Relaxed surfaces of Bi2BrTe (R-3m)

Miller indices refer to the conventional cell with roughly a = 4.3 Å, c = 50.5 Å. A slab's termination, or an adsorbate's site, needn't be the most stable one. Unless it was free, the lattice is the bulk crystal's, which may come from another functional.

A (0001) slab (4 Bi, 2 Br and 2 Te atoms), relaxed in r2SCAN+rVV10:
8
Lattice="4.3573 0 0 -2.1786 3.7735 0 0 0 28.7544" pbc="T T F"
Br 0 0 7.257
Bi 2.179 1.258 9.028
Te 0 2.516 10.749
Bi 0 0 13.54
Bi 2.179 1.258 15.214
Te 0 2.516 18.005
Bi 0 0 19.727
Br 2.179 1.258 21.498

A (0001) slab with CO added as an adsorbate (12 Bi, 6 Br, 1 C, 1 O and 6 Te atoms), relaxed in r2SCAN+rVV10 with the first 12 atoms held:
26
Lattice="0 7.547 0 -6.5359 3.7735 0 0 0 28.7544" pbc="T T F"
Br 0 0 6.007
Br -2.179 3.774 6.007
Br -4.357 7.547 6.007
Bi -2.179 1.258 7.778
Bi -4.357 5.031 7.778
Bi 0 5.031 7.778
Te -4.357 2.516 9.499
Te 0 2.516 9.499
Te -2.179 6.289 9.499
Bi 0 0 12.29
Bi -2.179 3.774 12.29
Bi -4.357 7.547 12.29
Bi -2.179 1.258 13.967
Bi -4.358 5.032 13.967
Bi 0 5.032 13.967
Te -4.354 2.518 16.792
Te -0.004 2.518 16.792
Te -2.179 6.281 16.79
Bi -2.179 3.769 18.52
Bi -4.354 7.547 18.509
Bi -0.004 7.547 18.51
Br -4.371 5.033 20.282
Br -6.523 8.807 20.283
Br -2.179 8.798 20.287
C -2.181 5.144 23.125
O -2.183 6.266 23.225
